Relaxed structures from a DFT study of these cases:
- Sn on Ga's site with added H near the interface of amorphous Al2O3 on amorphous InGaZnO4
- Sn on Ga's site near the interface of amorphous Al2O3 on amorphous InGaZnO4

They can include metastable forms and reference structures, such as a clean host or a free molecule. Learned potentials proposed many of the starting structures, and made any amorphous part.

A periodic cell (Al52Ga19In20O158SnZn20, charge +1), relaxed in r2SCAN:
270
Lattice="11 0 0 0 11 0 0 0 25.6374" pbc="T T T"
O 7.58 9.495 0.24
O 0.269 9.914 0.239
Ga 8.267 3.74 0.291
In 2.564 3.931 0.513
Zn 6.88 0.265 0.56
Zn 3.595 0.514 0.638
O 5.685 7.198 0.659
O 8.963 5.313 1.045
Ga 5.684 5.309 1.086
In 10.945 6.118 1.128
In 3.555 7.507 1.102
O 1.371 7.709 1.13
In 9.41 9.083 1.093
O 5.885 3.237 1.181
O 3.829 5.383 1.343
O 3.373 9.759 1.53
O 3.097 2.169 1.613
O 9.029 2.633 1.581
Zn 10.934 2.852 1.628
O 0.428 0.946 1.734
Zn 1.502 9.652 1.815
O 5.677 0.312 2.126
O 0.908 4.416 2.168
Ga 5.83 2.071 2.549
O 9.694 7.481 2.522
O 8.893 10.468 2.649
O 6.393 5.576 2.882
Zn 8.441 5.78 2.891
Ga 10.472 0.262 3.136
O 4.333 7.742 3.142
In 4.465 9.915 3.347
Ga 2.901 1.911 3.4
Zn 8.832 2.807 3.492
O 0.518 9.682 3.523
O 1.166 6.653 3.706
O 7.144 1.943 3.859
O 4.629 2.619 3.883
Ga 1.377 4.794 3.936
Ga 10.843 7.916 3.908
Zn 5.022 4.645 3.967
O 2.998 0.233 4.117
O 9.27 4.526 4.193
In 6.077 7.368 4.33
O 10.072 1.484 4.417
O 1.716 2.901 4.355
Zn 2.956 7.087 4.373
O 6.217 9.447 4.359
In 7.689 10.916 4.438
O 3.237 5.126 4.564
O 7.957 6.928 5.055
Zn 1.737 10.031 5.063
O 3.058 8.7 5.372
Ga 5.768 2.301 5.483
O 6.165 4.135 5.54
Zn 0.099 2.683 5.61
O 10.753 8.01 5.709
O 0.804 4.715 5.829
In 8.268 4.991 5.909
O 9.013 10.131 5.854
O 6.707 0.87 6.122
In 2.781 3.818 6.229
O 5.165 6.771 6.186
O 4.149 2.146 6.541
Zn 0.302 6.385 6.555
In 8.813 8.188 6.638
O 1.105 10.503 6.869
Zn 2.784 0.721 7.149
O 9.772 2.39 7.136
In 4.008 8.144 7.139
In 10.059 0.254 7.239
O 1.496 2.366 7.154
Zn 5.665 5.211 7.299
O 9.474 6.224 7.362
O 4.291 10.185 7.567
O 7.521 4.366 7.746
O 1.904 7.322 7.67
O 7.102 8.777 7.79
O 3.912 4.422 7.934
In 6.406 10.804 7.867
Ga 1.101 8.999 8.04
In 8.079 2.498 8.508
Ga 4.348 2.637 8.461
O 10.31 8.865 8.497
O 8.4 0.295 8.58
O 6.048 1.932 8.636
In 0.236 2.993 8.717
Zn 8.628 5.468 8.982
O 3.314 1.151 9.093
Zn 1.919 6.075 9.146
O 6.012 5.973 9.166
O 10.892 0.96 9.333
O 2.084 9.696 9.441
O 4.461 8.249 9.506
Ga 3.941 10.15 9.47
O 9.498 3.797 9.644
In 6.564 7.992 9.593
O 1.601 4.111 9.88
Zn 1.628 0.479 9.982
O 5.696 10.561 10.046
Ga 10.054 7.943 10.1
O 8.395 7.039 10.222
O 4.482 3.365 10.35
Ga 4.815 5.182 10.267
O 0.376 6.716 10.344
In 9.309 0.225 10.547
Zn 5.952 1.532 10.589
O 3.187 6.156 10.587
O 7.902 1.802 10.695
Ga 2.791 3.136 11.115
O 9.782 9.35 11.314
O 1.981 1.561 11.509
Sn 4.175 7.656 11.563
In 9.139 3.091 11.707
In 1.073 5.37 11.777
O 3.452 9.596 11.793
O 5.435 5.962 11.905
Zn 7.589 6.437 12.034
O 6.021 8.507 11.997
O 5.131 1.342 12.306
Zn 5.249 10.428 12.272
O 10.967 3.649 12.357
O 10.046 1.029 12.469
O 8.141 4.706 12.473
O 2.745 4.261 12.558
Ga 0.849 1.341 12.915
Ga 9.819 9.005 13.151
Ga 2.293 9.216 13.249
O 3.239 7.437 13.315
O 8.339 7.827 13.288
Zn 4.333 4.952 13.357
O 0.559 8.333 13.407
Ga 5.927 2.108 13.713
O 0.345 5.695 13.699
O 7.794 2.256 13.76
Ga 6.715 8.509 13.833
O 1.521 10.845 13.789
O 5.866 3.927 13.982
Al 7.723 4.145 14.091
O 6.321 10.28 14.063
Al 10.997 4.028 14.18
O 0.72 2.388 14.382
O 9.524 10.044 14.631
Al 0.578 7.08 14.684
In 9.303 1.154 14.805
O 9.363 3.828 14.913
O 7.448 5.677 15.036
O 3.094 9.294 15.012
O 4.108 5.759 15.244
Al 3.64 7.577 15.239
O 5.684 7.672 15.2
O 5.335 1.524 15.396
Al 1.931 10.526 15.543
O 1.988 6.826 15.638
O 10.194 7.351 15.713
Al 6.196 10.998 15.678
O 3.046 3.439 15.757
Al 5.797 5.761 15.794
O 0.681 4.309 15.974
Al 2.447 5.099 16.023
Al 1.369 2.556 16.08
Al 8.613 6.583 16.075
O 7.832 0.382 16.241
Al 9.806 9.094 16.189
O 2.239 1.051 16.275
O 8.119 8.341 16.309
O 0.504 9.748 16.31
Al 4.564 2.822 16.399
O 10.476 1.928 16.549
Al 9.7 3.594 16.727
O 5.697 4.183 16.746
O 5.505 9.809 16.765
Al 6.469 8.277 16.931
O 8.883 5.207 17.197
O 3.93 7.726 17.248
O 8 2.881 17.283
O 6.62 6.45 17.352
Al 7.212 4.417 17.635
O 2.745 10.24 17.691
Al 7.857 1.214 17.802
O 2.486 5.274 17.795
Al 4.183 9.363 17.842
O 4.265 2.018 17.92
O 1.518 2.646 18.024
Al 1.017 9.663 18.016
Al 2.622 1.113 18.127
Al 2.712 6.934 18.304
O 10.127 9.169 18.389
O 10.294 3.579 18.497
O 1.345 8.018 18.5
O 6.435 0.578 18.626
Al 10.854 1.842 18.622
Al 1.137 4.365 18.63
O 6.701 8.556 18.701
O 0.843 0.258 18.794
O 9.284 0.878 18.773
O 0.096 5.812 18.835
Al 9.432 5.125 19.197
Al 7.176 6.852 19.157
Al 10.683 7.501 19.215
O 7.438 4.836 19.334
O 8.924 6.922 19.291
Al 5.09 1.583 19.462
O 4.524 9.397 19.627
Al 9.457 10.336 19.607
Al 6.349 10.024 19.791
O 3.308 0.957 19.87
O 3.421 6.793 19.918
O 1.853 4.292 20.32
O 0.431 1.96 20.418
O 5.979 2.868 20.422
O 5.915 6.453 20.352
O 7.978 10.194 20.476
Al 0.954 0.24 20.689
Al 4.809 7.819 20.744
Al 6.126 4.685 20.795
O 2.055 9.8 20.816
O 5.545 0.42 20.862
O 9.752 4.78 20.915
O 0.101 7.536 20.944
Al 3.728 10.539 20.917
Al 2.921 5.527 21.042
O 10.437 10.374 21.031
O 6.166 8.845 21.449
Al 1.276 3.042 21.459
O 4.346 4.623 21.616
Al 6.585 1.724 21.8
Al 0.026 5.847 21.79
Al 1.648 8.218 21.755
O 3.582 8.257 22.012
O 1.787 6.319 22.137
Al 7.581 9.653 22.114
O 8.262 2.381 22.218
O 7.183 4.903 22.289
Al 8.873 4.242 22.377
O 0.979 0.504 22.5
O 2.667 2.502 22.493
O 0.391 4.002 22.615
O 3.838 10.962 22.718
Al 10.592 10.264 22.842
Al 4.115 3.427 22.912
O 6.971 0.14 22.973
O 9.043 9.104 22.965
O 5.603 2.488 23.089
O 9.762 5.99 23.066
Al 2.447 0.886 23.29
O 0.75 8.886 23.259
O 5.011 6.455 23.593
Al 4.123 7.918 23.641
Al 6.568 5.785 23.709
Al 5.327 10.835 23.68
Al 8.706 1.75 23.837
Al 9.254 7.498 23.765
O 9.987 0.542 24.158
O 9.303 3.565 24.187
O 7.561 7.194 24.201
O 5.346 9.145 24.244
Al 0.094 3.926 24.32
O 4.042 3.512 24.683
O 2.805 8.039 24.766
O 2.144 0.533 24.947
Al 5.703 2.69 24.988
Al 1.028 8.403 25.003
O 5.171 0.857 25.124
O 7.485 1.971 25.13
O 6.666 4.619 25.081
O 1.002 5.134 25.2
O 10.252 7.678 25.224
Al 6.542 8.248 25.214
O 0.56 2.565 25.336
Al 0.443 0.735 25.494

A periodic cell (Al52Ga19In20O158SnZn20, net moment 1 μB), relaxed in r2SCAN:
270
Lattice="11 0 0 0 11 0 0 0 25.6374" pbc="T T T"
O 7.584 9.482 0.211
O 0.292 9.919 0.23
Ga 8.299 3.755 0.317
In 2.571 3.94 0.494
Zn 6.965 0.258 0.673
Zn 3.567 0.537 0.676
O 5.714 7.177 0.654
In 9.421 9.086 1.048
Ga 5.695 5.29 1.081
O 8.973 5.327 1.1
In 3.579 7.501 1.066
O 1.393 7.718 1.127
O 5.86 3.219 1.175
In 10.956 6.139 1.175
O 3.84 5.378 1.305
O 3.095 2.197 1.633
O 9.082 2.654 1.601
Zn 10.984 2.887 1.64
O 3.365 9.796 1.566
O 0.42 0.967 1.737
Zn 1.487 9.645 1.83
O 0.944 4.455 2.173
O 5.842 0.282 2.333
O 8.812 10.601 2.446
O 9.656 7.539 2.53
Ga 5.818 2.11 2.58
O 6.394 5.52 2.868
Zn 8.459 5.804 2.969
Ga 10.384 0.292 3.087
O 4.295 7.672 3.073
Ga 2.845 2.002 3.425
Zn 8.863 2.853 3.509
O 0.42 9.719 3.485
In 4.298 9.855 3.461
O 1.06 6.691 3.697
O 7.17 2.075 3.843
O 4.596 2.659 3.893
Zn 4.989 4.665 3.981
Ga 1.348 4.846 3.969
Ga 10.759 7.973 3.957
O 2.925 0.331 4.123
In 7.39 10.897 4.115
O 9.38 4.526 4.252
Zn 2.879 7.099 4.259
In 6.035 7.287 4.278
O 1.642 2.981 4.363
O 6.059 9.343 4.403
O 10.119 1.455 4.485
O 3.21 5.165 4.582
O 7.937 6.844 4.98
Zn 1.629 10.173 5.019
O 2.981 8.816 5.117
Ga 5.684 2.374 5.511
O 8.795 10.052 5.454
O 6.149 4.185 5.561
Zn 0.118 2.937 5.654
O 10.686 8.115 5.764
O 6.487 0.801 5.902
O 0.856 4.88 5.892
In 8.305 4.944 5.963
O 5.046 6.792 6.123
In 2.787 4.012 6.395
In 9.787 0.526 6.49
In 8.678 8.214 6.542
O 4.104 2.268 6.616
Zn 0.28 6.503 6.699
O 0.875 10.734 6.731
In 3.855 8.228 6.932
O 9.711 2.616 7.024
Zn 2.674 0.872 7.155
O 1.482 2.507 7.185
Zn 5.671 5.324 7.309
O 9.417 6.284 7.375
O 4.131 10.223 7.449
O 1.782 7.654 7.585
O 7.012 8.777 7.698
In 6.337 10.796 7.673
O 7.452 4.411 7.8
Ga 0.813 9.279 7.891
O 8.416 0.394 8.125
O 4.004 4.465 8.087
In 8.076 2.533 8.514
O 6.064 1.853 8.629
Ga 4.381 2.625 8.565
O 10.107 9.005 8.588
In 0.228 2.989 8.802
Zn 8.599 5.475 9.011
O 3.304 1.079 9.136
O 5.87 6.122 9.15
O 1.929 9.663 9.383
Ga 3.885 10.165 9.355
O 10.943 1.035 9.496
Zn 2.063 7.461 9.52
O 4.223 8.274 9.547
In 6.432 8.117 9.573
O 9.445 3.779 9.668
O 5.761 10.385 9.799
O 1.675 3.805 10.026
In 9.313 10.912 9.987
Ga 4.595 5.196 10.086
Ga 9.951 7.894 10.114
Zn 1.613 0.435 10.15
O 8.286 7.042 10.202
O 4.519 3.345 10.382
O 0.381 6.821 10.362
Zn 6.104 1.243 10.559
O 8.046 1.51 10.579
O 3.038 6.22 10.643
Ga 2.879 2.955 11.226
O 9.747 9.348 11.286
In 1.138 5.224 11.584
O 2.149 1.354 11.714
In 9.155 2.834 11.742
Sn 4.18 7.623 11.662
O 5.388 5.936 11.832
O 3.366 9.563 11.867
Zn 7.515 6.287 11.953
O 5.952 8.57 12.033
O 5.213 1.272 12.253
O 10.942 3.601 12.299
O 8.132 4.564 12.394
Zn 5.053 10.397 12.52
O 2.813 4.191 12.563
O 10.082 1.032 12.762
Ga 0.897 1.282 13.043
Ga 9.786 8.958 13.092
O 8.31 7.746 13.217
Zn 4.362 4.921 13.335
Ga 2.252 9.191 13.341
O 3.254 7.417 13.404
O 0.543 8.301 13.389
O 0.528 5.618 13.603
Ga 5.927 2.092 13.696
O 7.781 2.214 13.761
Ga 6.728 8.465 13.812
O 5.878 3.904 13.986
O 1.491 10.784 13.957
Al 0.056 3.997 14.085
Al 7.762 4.095 14.052
O 6.293 10.228 14.117
O 0.973 2.506 14.36
Al 0.631 6.992 14.603
O 9.474 9.939 14.595
In 9.308 1.078 14.79
O 9.426 3.818 14.856
O 7.472 5.613 15.029
O 3.124 9.257 15.085
O 5.733 7.633 15.223
O 4.13 5.726 15.277
Al 3.657 7.532 15.278
O 5.33 1.491 15.385
O 10.216 7.257 15.603
O 1.986 6.799 15.665
Al 1.96 10.461 15.684
Al 6.199 10.974 15.711
O 3.075 3.429 15.833
Al 5.824 5.706 15.799
Al 8.654 6.509 16.042
Al 1.414 2.544 16.093
O 0.669 4.294 16.059
Al 2.455 5.079 16.051
Al 9.835 8.992 16.06
O 7.846 0.339 16.243
O 2.267 1.028 16.325
Al 4.589 2.787 16.424
O 8.186 8.26 16.355
O 0.467 9.687 16.382
O 10.531 1.893 16.491
Al 9.807 3.59 16.674
O 5.74 4.128 16.759
O 5.532 9.771 16.803
Al 6.511 8.231 16.936
O 8.928 5.169 17.193
O 8.065 2.837 17.25
O 3.954 7.679 17.274
O 6.643 6.401 17.363
Al 7.271 4.359 17.619
O 2.727 10.174 17.683
Al 7.906 1.183 17.795
O 2.512 5.247 17.827
Al 4.188 9.321 17.846
O 4.298 1.964 17.941
O 1.543 2.613 18.064
Al 0.981 9.602 18.094
Al 2.636 1.08 18.157
Al 2.74 6.898 18.334
O 10.319 3.538 18.498
O 6.485 0.552 18.643
Al 10.887 1.815 18.642
Al 1.158 4.336 18.635
O 1.376 7.965 18.561
O 10.189 9.117 18.572
O 6.744 8.514 18.714
O 0.878 0.233 18.831
O 9.325 0.841 18.777
O 0.117 5.771 18.889
Al 7.204 6.801 19.15
Al 9.458 5.066 19.216
O 7.467 4.762 19.331
O 8.941 6.854 19.336
Al 10.694 7.458 19.281
Al 5.122 1.531 19.478
O 4.549 9.358 19.629
Al 9.477 10.324 19.667
Al 6.38 9.983 19.792
O 3.337 0.903 19.891
O 3.465 6.753 19.942
O 1.883 4.266 20.337
O 0.451 1.94 20.449
O 5.951 6.403 20.351
O 5.999 2.814 20.456
O 7.989 10.191 20.514
Al 0.975 0.223 20.724
Al 4.847 7.777 20.742
Al 6.158 4.637 20.789
O 2.063 9.774 20.845
O 5.567 0.364 20.876
O 9.777 4.72 20.943
O 0.109 7.493 21.007
Al 3.757 10.483 20.95
Al 2.957 5.491 21.059
O 10.445 10.394 21.092
Al 1.307 3.022 21.475
O 6.201 8.791 21.456
O 4.382 4.583 21.629
Al 6.604 1.667 21.823
Al 0.062 5.797 21.817
Al 1.665 8.19 21.776
O 3.617 8.261 22.005
Al 7.592 9.623 22.141
O 8.273 2.348 22.249
O 1.833 6.298 22.156
O 7.193 4.865 22.3
Al 8.877 4.207 22.391
O 1.008 0.488 22.536
O 2.701 2.472 22.493
O 0.45 3.997 22.639
O 3.872 10.943 22.759
Al 4.151 3.384 22.917
Al 10.613 10.256 22.879
O 6.983 0.107 23.005
O 9.063 9.086 22.99
O 5.618 2.414 23.124
O 9.787 5.95 23.088
Al 2.479 0.873 23.309
O 0.772 8.873 23.274
O 5.027 6.438 23.591
Al 4.149 7.909 23.631
Al 6.582 5.762 23.712
Al 5.351 10.828 23.746
Al 9.279 7.471 23.765
Al 8.719 1.738 23.872
O 10.006 0.54 24.187
O 9.321 3.553 24.201
O 7.581 7.169 24.191
Al 0.105 3.948 24.333
O 5.363 9.121 24.251
O 4.064 3.481 24.684
O 2.829 8.04 24.756
O 2.16 0.549 24.968
Al 5.72 2.649 25.02
Al 1.048 8.396 25.01
O 6.696 4.604 25.093
O 5.206 0.817 25.224
O 7.511 1.957 25.173
O 0.999 5.162 25.215
O 10.272 7.668 25.225
Al 6.563 8.223 25.206
O 0.59 2.585 25.341
Al 0.455 0.75 25.505

A periodic cell (Al52Ga19In20O158SnZn20, charge +1), relaxed in r2SCAN:
270
Lattice="11 0 0 0 11 0 0 0 25.6374" pbc="T T T"
O 7.59 9.477 0.243
Ga 8.297 3.728 0.328
O 0.287 9.915 0.255
In 2.579 3.936 0.508
Zn 6.931 0.245 0.654
Zn 3.563 0.527 0.668
O 5.723 7.177 0.67
Ga 5.706 5.291 1.092
O 8.99 5.298 1.102
In 3.59 7.496 1.072
O 1.402 7.71 1.137
In 9.426 9.079 1.08
O 5.881 3.211 1.195
In 10.965 6.127 1.16
O 3.852 5.372 1.333
O 3.11 2.185 1.636
O 9.069 2.63 1.631
Zn 10.972 2.877 1.648
O 3.38 9.789 1.573
O 0.422 0.961 1.766
Zn 1.503 9.64 1.831
O 0.943 4.44 2.182
O 5.856 0.264 2.341
O 9.678 7.507 2.542
O 8.849 10.546 2.547
Ga 5.846 2.086 2.588
O 6.419 5.526 2.886
Zn 8.481 5.767 2.96
Ga 10.42 0.28 3.139
O 4.345 7.677 3.082
Ga 2.88 1.983 3.426
In 4.35 9.858 3.449
Zn 8.88 2.809 3.54
O 0.457 9.697 3.498
O 1.109 6.672 3.706
O 7.177 2.04 3.88
O 4.627 2.643 3.903
Ga 10.801 7.944 3.949
Zn 5.017 4.65 3.981
Ga 1.377 4.825 3.965
O 2.97 0.318 4.139
In 7.458 10.884 4.206
O 9.368 4.5 4.263
Zn 2.925 7.087 4.255
In 6.081 7.297 4.286
O 1.68 2.959 4.37
O 6.092 9.356 4.446
O 10.129 1.419 4.554
O 3.239 5.148 4.583
O 7.963 6.858 5.026
Zn 1.668 10.149 5.007
O 3.023 8.802 5.121
Ga 5.731 2.349 5.516
Zn 0.131 2.874 5.647
O 6.169 4.169 5.57
O 8.827 10.064 5.607
O 10.733 8.082 5.753
O 0.866 4.834 5.882
O 6.595 0.826 5.996
In 8.306 4.945 5.965
O 5.082 6.772 6.122
In 2.804 3.964 6.359
O 4.13 2.232 6.599
In 8.752 8.195 6.613
In 9.836 0.481 6.692
Zn 0.316 6.468 6.67
O 0.939 10.698 6.734
In 3.917 8.221 6.917
Zn 2.712 0.835 7.134
O 9.741 2.581 7.078
O 1.508 2.474 7.181
Zn 5.678 5.293 7.31
O 9.459 6.227 7.367
O 4.199 10.192 7.465
O 1.863 7.601 7.562
O 7.037 8.75 7.728
In 6.426 10.784 7.747
O 7.471 4.397 7.807
Ga 0.871 9.213 7.849
O 4.002 4.438 8.064
O 8.469 0.372 8.35
O 10.165 8.86 8.448
In 8.076 2.527 8.538
Ga 4.378 2.61 8.542
O 6.061 1.853 8.636
In 0.249 2.987 8.785
Zn 8.615 5.476 9.006
O 3.326 1.051 9.114
O 5.874 6.094 9.149
O 10.974 0.992 9.386
O 1.957 9.623 9.36
Ga 3.914 10.136 9.36
Zn 2.062 7.419 9.504
In 6.439 8.094 9.584
O 4.259 8.248 9.563
O 9.478 3.799 9.67
O 5.77 10.385 9.844
O 1.658 3.824 10.03
Ga 9.956 7.922 10.046
Zn 1.64 0.42 10.083
Ga 4.599 5.182 10.093
O 8.294 7.05 10.184
In 9.377 0.172 10.382
O 4.5 3.33 10.375
O 0.371 6.831 10.36
Zn 6.032 1.294 10.563
O 7.948 1.688 10.641
O 3.035 6.203 10.643
Ga 2.86 2.966 11.223
O 9.723 9.334 11.249
In 1.124 5.238 11.595
O 2.138 1.351 11.663
In 9.127 2.992 11.733
Sn 4.178 7.608 11.662
O 5.375 5.917 11.83
O 3.379 9.556 11.847
Zn 7.498 6.361 11.961
O 5.964 8.533 12.04
O 5.196 1.263 12.275
O 10.963 3.574 12.322
O 8.138 4.664 12.439
O 10.061 0.958 12.458
Zn 5.061 10.383 12.509
O 2.787 4.177 12.585
Ga 0.847 1.26 12.947
Ga 9.79 8.955 13.067
O 8.309 7.777 13.227
Zn 4.358 4.892 13.345
Ga 2.243 9.188 13.313
O 3.232 7.418 13.39
O 0.532 8.297 13.367
O 0.464 5.625 13.584
Ga 5.962 2.07 13.696
O 7.83 2.225 13.732
Ga 6.723 8.474 13.841
O 1.46 10.783 13.9
O 5.892 3.881 13.965
Al 0.031 3.998 14.119
Al 7.743 4.131 14.073
O 6.291 10.238 14.117
O 0.745 2.366 14.374
O 9.492 9.996 14.548
Al 0.603 6.994 14.592
In 9.331 1.114 14.787
O 9.389 3.837 14.881
O 7.44 5.646 15.036
O 3.092 9.264 15.061
O 5.705 7.649 15.229
O 4.117 5.728 15.259
Al 3.63 7.539 15.272
O 5.349 1.503 15.385
O 1.966 6.79 15.638
O 10.19 7.286 15.59
Al 1.925 10.472 15.642
Al 6.199 10.98 15.721
O 3.051 3.411 15.773
Al 5.799 5.745 15.82
O 0.676 4.284 15.965
Al 2.443 5.07 16.024
Al 8.633 6.532 16.049
Al 9.811 9.028 16.03
Al 1.375 2.531 16.077
O 7.854 0.35 16.238
O 2.239 1.028 16.301
O 8.159 8.297 16.321
Al 4.573 2.796 16.406
O 0.442 9.71 16.364
O 10.485 1.902 16.533
Al 9.742 3.587 16.7
O 5.712 4.154 16.755
O 5.513 9.781 16.804
Al 6.5 8.254 16.949
O 8.905 5.186 17.194
O 8.028 2.854 17.263
O 3.928 7.684 17.26
O 6.634 6.426 17.371
Al 7.239 4.381 17.632
O 2.71 10.186 17.673
Al 7.894 1.191 17.799
O 2.486 5.242 17.8
Al 4.164 9.326 17.845
O 4.279 1.977 17.924
O 1.524 2.624 18.039
Al 2.619 1.084 18.143
Al 0.964 9.615 18.078
Al 2.718 6.894 18.325
O 10.305 3.555 18.497
O 1.362 7.975 18.541
O 6.467 0.561 18.635
Al 10.869 1.823 18.642
O 10.179 9.131 18.57
Al 1.153 4.338 18.654
O 6.742 8.531 18.718
O 0.866 0.243 18.823
O 9.306 0.855 18.791
O 0.115 5.779 18.894
Al 9.45 5.083 19.226
Al 7.198 6.819 19.167
O 7.455 4.784 19.34
O 8.937 6.869 19.334
Al 10.691 7.473 19.281
Al 5.107 1.548 19.469
O 4.535 9.365 19.626
Al 9.465 10.332 19.671
Al 6.367 9.997 19.797
O 3.326 0.917 19.878
O 3.449 6.752 19.931
O 1.886 4.263 20.341
O 0.448 1.95 20.441
O 5.939 6.417 20.361
O 5.988 2.828 20.453
O 7.977 10.201 20.517
Al 0.966 0.229 20.72
Al 4.83 7.788 20.742
Al 6.147 4.65 20.803
O 2.061 9.783 20.849
O 5.553 0.38 20.872
O 9.769 4.733 20.948
Al 3.748 10.505 20.942
O 0.107 7.503 21.007
Al 2.95 5.498 21.066
O 10.438 10.398 21.093
Al 1.303 3.02 21.482
O 6.183 8.807 21.458
O 4.376 4.596 21.643
Al 6.596 1.679 21.821
Al 0.053 5.806 21.822
Al 1.66 8.196 21.781
O 3.605 8.245 22.013
Al 7.584 9.627 22.142
O 1.82 6.297 22.161
O 8.268 2.353 22.252
O 7.191 4.871 22.31
Al 8.876 4.209 22.399
O 0.998 0.5 22.534
O 2.698 2.477 22.506
O 0.435 3.99 22.642
O 3.863 10.943 22.758
Al 4.146 3.392 22.929
Al 10.607 10.26 22.88
O 6.977 0.114 23.005
O 9.055 9.088 22.995
O 5.615 2.423 23.13
O 9.786 5.954 23.099
Al 2.469 0.872 23.312
O 0.768 8.88 23.284
O 5.028 6.439 23.622
Al 4.149 7.909 23.639
Al 6.584 5.762 23.727
Al 5.346 10.828 23.739
Al 9.279 7.476 23.774
Al 8.714 1.733 23.871
O 10.002 0.535 24.197
O 9.318 3.546 24.213
O 7.584 7.168 24.208
Al 0.105 3.934 24.339
O 5.367 9.124 24.26
O 4.066 3.482 24.7
O 2.831 8.046 24.768
O 2.149 0.537 24.971
Al 5.722 2.653 25.026
Al 1.049 8.398 25.018
O 6.696 4.601 25.109
O 5.202 0.816 25.222
O 7.51 1.952 25.18
O 1.011 5.144 25.218
O 10.273 7.668 25.239
Al 6.567 8.224 25.217
O 0.58 2.575 25.36
Al 0.447 0.743 25.52
